Relaxed structures from a DFT study of these cases:
- the reaction HfH* + F* + H2(g) → HfH2* + HF(g) at a top Hf atom (originally bonded to already come out onto the surface, 6.3 Å from its site, and has 6 F) on fluorinated monoclinic HfO2(-111), with 18.3 F per nm²
- the reaction HfH2* + 2 F* → Hf vacancy + HfH2F2(g) at a top Hf atom (originally bonded to already come out onto the surface, 6.3 Å from its site, and has 6 F) on fluorinated monoclinic HfO2(-111), with 18.3 F per nm²
- the reaction Hf* + 4 F* → Hf vacancy + HfF4(g) at a top Hf atom (originally bonded to already come out onto the surface, 6.3 Å from its site, and has 6 F) on fluorinated monoclinic HfO2(-111), with 18.3 F per nm²
- the reaction Hf* + 4 F* + 2 H2(g) → Hf vacancy + HfH2F2(g) + 2 HF(g) at a top Hf atom (originally bonded to already come out onto the surface, 6.3 Å from its site, and has 6 F) on fluorinated monoclinic HfO2(-111), with 18.3 F per nm²
- the reaction HfH* + F* + SiH4(g) → HfH2* + SiH3F(g) at a top Hf atom (originally bonded to already come out onto the surface, 6.3 Å from its site, and has 6 F) on fluorinated monoclinic HfO2(-111), with 18.3 F per nm²
- the reaction Hf* + 4 F* + 2 SiH4(g) → Hf vacancy + HfH2F2(g) + 2 SiH3F(g) at a top Hf atom (originally bonded to already come out onto the surface, 6.3 Å from its site, and has 6 F) on fluorinated monoclinic HfO2(-111), with 18.3 F per nm²
- a top Hf atom (originally bonded to already come out onto the surface, 6.3 Å from its site, and has 6 F) carrying 1 H (the surface has 1 F fewer) on fluorinated monoclinic HfO2(-111), with 18.3 F per nm²
- a top Hf atom (originally bonded to already come out onto the surface, 6.3 Å from its site, and has 6 F) carrying 2 H (the surface has 2 F fewer) on fluorinated monoclinic HfO2(-111), with 18.3 F per nm²

They can include metastable forms and reference structures, such as a clean host or a free molecule. Learned potentials proposed many of the starting structures, and made any amorphous part.

A slab (46 F, 2 H, 36 Hf and 48 O atoms), relaxed in r2SCAN+rVV10 with the first 48 atoms held:
132
Lattice="11.8704 0 0 -4.9449 11.0328 0 0 0 30" pbc="T T F"
F 9.338 1.95 6.002
F 3.736 5.632 6
F -1.868 9.308 6
F 6.496 1.331 6.55
F 0.893 5.012 6.549
F 7.156 8.689 6.55
F 2.478 2.904 6.79
F 8.741 6.584 6.793
F 3.136 10.257 6.793
F -0.059 2.375 6.91
F 6.208 6.051 6.912
F 0.603 9.726 6.913
F 7.902 3.656 7.112
F 2.297 7.333 7.113
F -3.308 11.009 7.113
F 10.588 0.273 7.436
F 4.982 3.952 7.436
F -0.624 7.63 7.437
O 4.238 0.622 7.831
Hf 9.644 2.478 7.787
O -1.368 4.301 7.831
Hf 4.039 6.155 7.787
O 4.898 7.978 7.832
Hf -1.566 9.832 7.787
Hf 6.326 0.195 8.047
Hf 0.721 3.875 8.045
Hf 6.986 7.552 8.046
Hf 3.796 2.488 8.232
Hf -1.809 6.166 8.234
Hf 4.457 9.844 8.233
F 8.348 0.873 8.5
F 2.743 4.551 8.499
F -2.862 8.229 8.502
Hf 0.484 0.349 8.714
Hf 6.749 4.027 8.713
Hf 1.143 7.705 8.713
F 1.806 2.053 8.871
O 5.873 2.157 8.941
F 8.072 5.729 8.873
O 0.267 5.835 8.941
F 2.467 9.407 8.875
O 6.533 9.512 8.942
O -0.677 2.062 9.205
O 5.588 5.74 9.205
O -0.017 9.419 9.206
O 8.494 3.226 9.455
O 2.889 6.904 9.455
O -2.716 10.583 9.456
O 3.784 2.905 10.204
O -1.782 6.593 10.165
O 4.483 10.297 10.156
O 6.583 0.22 10.487
O 1.013 3.841 10.525
O 7.277 7.548 10.464
O 0.223 0.273 10.792
O 6.478 3.935 10.822
O 0.87 7.62 10.815
Hf 5.458 2.007 11.136
Hf -0.066 5.648 11.107
Hf 6.145 9.313 11.065
Hf -0.288 2.307 11.239
O 4.878 7.762 11.174
O 4.19 0.419 11.3
O -1.381 4.091 11.273
Hf 5.978 5.989 11.303
Hf 0.384 9.671 11.303
Hf 8.54 3.504 11.512
Hf 2.933 7.145 11.522
Hf -2.676 10.839 11.483
O 9.647 1.692 11.573
O 4.05 5.348 11.569
O -1.573 9.056 11.594
Hf 8.348 0.119 11.692
Hf -2.856 7.456 11.696
Hf 2.769 3.806 11.844
O 8.033 5.541 12.004
O 2.425 9.23 11.967
O 1.738 1.812 12.109
O 7.22 1.911 12.335
O 1.671 5.599 12.285
O -3.974 9.28 12.26
O -1.177 6.532 12.613
O 5.112 10.162 12.62
O 4.438 2.816 12.746
F -0.258 2.61 13.312
O 6.003 6.298 13.353
O 0.511 10.034 13.353
O 3.476 7.575 13.515
O 8.724 3.643 13.576
O 8.078 0.032 13.823
O -3.24 7.344 13.848
O -2.327 10.947 13.756
F 0.836 7.494 13.942
O 2.299 3.637 13.993
Hf 7.675 5.367 14.127
Hf 2.233 9.11 14.1
O 0.175 0.092 14.164
Hf 1.413 1.695 14.182
F -0.053 5.004 14.298
Hf -3.534 9.338 14.419
Hf 7.709 2.113 14.463
O 6.415 3.746 14.515
Hf 5.15 10.743 14.547
H 9.824 1.659 14.567
Hf -1.181 6.872 14.567
F 6.25 8.751 14.658
F 5.703 1.31 14.797
Hf 4.45 3.373 14.812
O -1.504 8.827 14.936
O 3.922 5.283 14.996
Hf 1.793 5.505 15.022
Hf 4.845 7.059 15.03
Hf -0.604 10.653 15.017
F 3.22 1.639 15.3
F -2.489 5.59 15.412
F 3.972 9.262 15.382
F 6.722 6.211 15.72
F 2.557 7.293 15.732
F 1.175 9.726 15.735
F 0.299 2.218 15.836
F 8.293 0.97 16.129
F 8.54 3.284 16.096
F 0.149 6.556 16.082
F -3.71 9.698 16.274
F 10.688 0.229 16.453
F 1.813 4.455 16.565
Hf 10.18 2.26 16.731
F 4.815 3.097 16.657
F 4.906 7.423 16.889
F -0.899 10.787 16.875
F -1.01 3.894 17.349
H 9.841 1.715 18.408

A slab (46 F, 2 H, 36 Hf and 48 O atoms), relaxed in r2SCAN+rVV10 with the first 48 atoms held:
132
Lattice="11.8704 0 0 -4.9449 11.0328 0 0 0 30" pbc="T T F"
F 9.338 1.95 6.002
F 3.736 5.632 6
F -1.868 9.308 6
F 6.496 1.331 6.55
F 0.893 5.012 6.549
F 7.156 8.689 6.55
F 2.478 2.904 6.79
F 8.741 6.584 6.793
F 3.136 10.257 6.793
F -0.059 2.375 6.91
F 6.208 6.051 6.912
F 0.603 9.726 6.913
F 7.902 3.656 7.112
F 2.297 7.333 7.113
F -3.308 11.009 7.113
F 10.588 0.273 7.436
F 4.982 3.952 7.436
F -0.624 7.63 7.437
O 4.238 0.622 7.831
Hf 9.644 2.478 7.787
O -1.368 4.301 7.831
Hf 4.039 6.155 7.787
O 4.898 7.978 7.832
Hf -1.566 9.832 7.787
Hf 6.326 0.195 8.047
Hf 0.721 3.875 8.045
Hf 6.986 7.552 8.046
Hf 3.796 2.488 8.232
Hf -1.809 6.166 8.234
Hf 4.457 9.844 8.233
F 8.348 0.873 8.5
F 2.743 4.551 8.499
F -2.862 8.229 8.502
Hf 0.484 0.349 8.714
Hf 6.749 4.027 8.713
Hf 1.143 7.705 8.713
F 1.806 2.053 8.871
O 5.873 2.157 8.941
F 8.072 5.729 8.873
O 0.267 5.835 8.941
F 2.467 9.407 8.875
O 6.533 9.512 8.942
O -0.677 2.062 9.205
O 5.588 5.74 9.205
O -0.017 9.419 9.206
O 8.494 3.226 9.455
O 2.889 6.904 9.455
O -2.716 10.583 9.456
O 3.793 2.902 10.181
O -1.79 6.575 10.183
O 4.484 10.306 10.163
O 6.601 0.19 10.483
O 1.012 3.87 10.519
O 7.265 7.562 10.494
O 0.218 0.267 10.806
O 6.475 3.945 10.819
O 0.881 7.616 10.823
Hf 5.484 1.981 11.107
Hf -0.102 5.652 11.105
Hf 6.152 9.34 11.112
Hf -0.279 2.307 11.248
O 4.852 7.786 11.211
O 4.203 0.41 11.256
O -1.379 4.09 11.296
Hf 5.971 6.002 11.307
Hf 0.374 9.68 11.308
Hf 8.534 3.505 11.523
Hf 2.935 7.17 11.484
O -1.572 9.029 11.542
Hf -2.671 10.818 11.508
O 9.668 1.701 11.608
O 4.01 5.369 11.558
Hf 8.381 0.116 11.719
Hf -2.865 7.473 11.73
Hf 2.801 3.761 11.785
O 8.025 5.548 11.99
O 2.437 9.231 12.003
O 1.745 1.822 12.073
O 7.238 1.896 12.274
O -3.969 9.274 12.323
O 1.625 5.6 12.353
O 5.089 10.178 12.642
O 4.466 2.825 12.676
O -1.134 6.525 12.682
F -0.18 2.625 13.331
O 5.975 6.347 13.329
O 0.435 9.963 13.372
O 8.698 3.675 13.595
O 3.216 7.378 13.586
O -2.269 10.979 13.6
O 8.032 0.025 13.923
O 2.391 3.649 13.92
O -3.216 7.335 13.851
Hf 7.62 5.39 14.091
Hf 2.159 9.161 14.094
Hf 1.498 1.633 14.153
O 0.189 0.115 14.257
F 0.75 7.425 14.332
Hf 7.675 2.109 14.441
O 6.429 3.762 14.492
Hf 2.111 5.672 14.472
F 6.192 8.733 14.518
F 5.615 1.304 14.615
F 0.005 5.031 14.583
Hf -1.307 6.895 14.634
Hf -3.566 9.359 14.6
Hf 5.183 10.76 14.66
F 9.75 1.689 14.791
Hf 4.499 3.349 14.776
O 4.054 5.281 14.928
O -1.493 8.817 14.998
Hf -0.697 10.689 15.136
Hf 4.865 7.119 15.16
F 3.273 1.7 15.258
F 3.935 9.146 15.279
F 9.293 5.467 15.407
F 6.65 6.155 15.722
F 1.148 9.709 15.741
F 0.618 2.572 15.844
F 2.664 7.12 15.882
F -2.808 10.775 15.925
H 1.749 4.863 16.18
F 7.982 8.454 16.24
F 7.642 1.884 16.317
F 5.656 10.619 16.493
F 4.763 3.179 16.643
F -0.547 6.298 16.567
Hf -0.123 4.287 16.691
F 4.479 0.083 16.953
F 4.996 7.478 16.994
F 10.172 3.484 17.324
H 0.814 4.347 18.219

A slab (46 F, 2 H, 36 Hf and 48 O atoms), relaxed in r2SCAN+rVV10 with the first 48 atoms held:
132
Lattice="11.8704 0 0 -4.9449 11.0328 0 0 0 30" pbc="T T F"
F 9.338 1.95 6.002
F 3.736 5.632 6
F -1.868 9.308 6
F 6.496 1.331 6.55
F 0.893 5.012 6.549
F 7.156 8.689 6.55
F 2.478 2.904 6.79
F 8.741 6.584 6.793
F 3.136 10.257 6.793
F -0.059 2.375 6.91
F 6.208 6.051 6.912
F 0.603 9.726 6.913
F 7.902 3.656 7.112
F 2.297 7.333 7.113
F -3.308 11.009 7.113
F 10.588 0.273 7.436
F 4.982 3.952 7.436
F -0.624 7.63 7.437
O 4.238 0.622 7.831
Hf 9.644 2.478 7.787
O -1.368 4.301 7.831
Hf 4.039 6.155 7.787
O 4.898 7.978 7.832
Hf -1.566 9.832 7.787
Hf 6.326 0.195 8.047
Hf 0.721 3.875 8.045
Hf 6.986 7.552 8.046
Hf 3.796 2.488 8.232
Hf -1.809 6.166 8.234
Hf 4.457 9.844 8.233
F 8.348 0.873 8.5
F 2.743 4.551 8.499
F -2.862 8.229 8.502
Hf 0.484 0.349 8.714
Hf 6.749 4.027 8.713
Hf 1.143 7.705 8.713
F 1.806 2.053 8.871
O 5.873 2.157 8.941
F 8.072 5.729 8.873
O 0.267 5.835 8.941
F 2.467 9.407 8.875
O 6.533 9.512 8.942
O -0.677 2.062 9.205
O 5.588 5.74 9.205
O -0.017 9.419 9.206
O 8.494 3.226 9.455
O 2.889 6.904 9.455
O -2.716 10.583 9.456
O 3.795 2.898 10.182
O -1.79 6.571 10.183
O 4.482 10.306 10.162
O 6.603 0.192 10.486
O 1.012 3.867 10.524
O 7.262 7.562 10.489
O 0.217 0.268 10.806
O 6.474 3.943 10.819
O 0.88 7.614 10.823
Hf 5.488 1.979 11.108
Hf -0.107 5.651 11.108
Hf 6.152 9.339 11.108
O 4.85 7.785 11.212
O 4.204 0.41 11.257
Hf -0.278 2.305 11.254
O -1.378 4.088 11.301
Hf 5.97 6.002 11.305
Hf 0.372 9.68 11.307
Hf 8.533 3.509 11.525
Hf 2.936 7.17 11.479
O -1.571 9.027 11.539
Hf -2.672 10.816 11.507
O 9.668 1.703 11.606
O 4.008 5.366 11.555
Hf 8.382 0.117 11.722
Hf -2.867 7.474 11.729
Hf 2.803 3.753 11.785
O 8.018 5.553 11.987
O 2.434 9.229 12.001
O 1.752 1.814 12.076
O 7.243 1.899 12.28
O 1.627 5.599 12.346
O -3.975 9.275 12.317
O 5.089 10.175 12.639
O 4.477 2.826 12.679
O -1.142 6.516 12.688
F -0.161 2.62 13.346
O 5.964 6.344 13.329
O 0.428 9.968 13.373
O 8.687 3.697 13.597
O 3.205 7.371 13.587
O -2.275 10.955 13.601
O -3.215 7.345 13.837
O 8.023 0.013 13.926
O 2.393 3.644 13.916
Hf 7.611 5.403 14.097
Hf 2.15 9.16 14.088
Hf 1.501 1.617 14.164
O 0.192 0.102 14.289
F 0.743 7.428 14.321
Hf 7.689 2.115 14.449
Hf 2.098 5.672 14.444
O 6.436 3.763 14.542
F 6.183 8.727 14.526
F 5.644 1.307 14.646
F 0.018 5.047 14.584
Hf -1.307 6.859 14.65
Hf -3.558 9.346 14.599
F 9.76 1.665 14.683
Hf 5.177 10.741 14.659
Hf 4.504 3.348 14.776
O 4.042 5.279 14.918
O -1.485 8.788 15.019
Hf -0.693 10.669 15.139
F 3.304 1.676 15.22
Hf 4.849 7.112 15.161
F 3.92 9.128 15.284
F 9.202 5.574 15.462
F 6.621 6.166 15.727
F 1.146 9.692 15.746
F 0.798 2.539 15.939
F 2.626 7.092 15.885
F -2.782 10.761 15.93
H 1.787 4.826 16.169
F 7.962 8.468 16.249
F 7.738 1.89 16.327
H -1.543 3.567 16.258
F 5.589 10.654 16.512
F -0.5 6.225 16.611
F 4.658 3.208 16.664
Hf 0.037 4.255 16.799
F 4.5 0.096 16.949
F 4.948 7.453 17.003
F 0.102 3.962 18.632

A molecule (2 F, 2 H and 1 Hf atoms), relaxed in r2SCAN+rVV10:
5
pbc="F F F"
Hf 0.003 -0.001 0
H -0.535 1.193 -1.274
H -1.41 -0.484 1.053
F 1.29 0.826 1.081
F 0.651 -1.534 -0.861
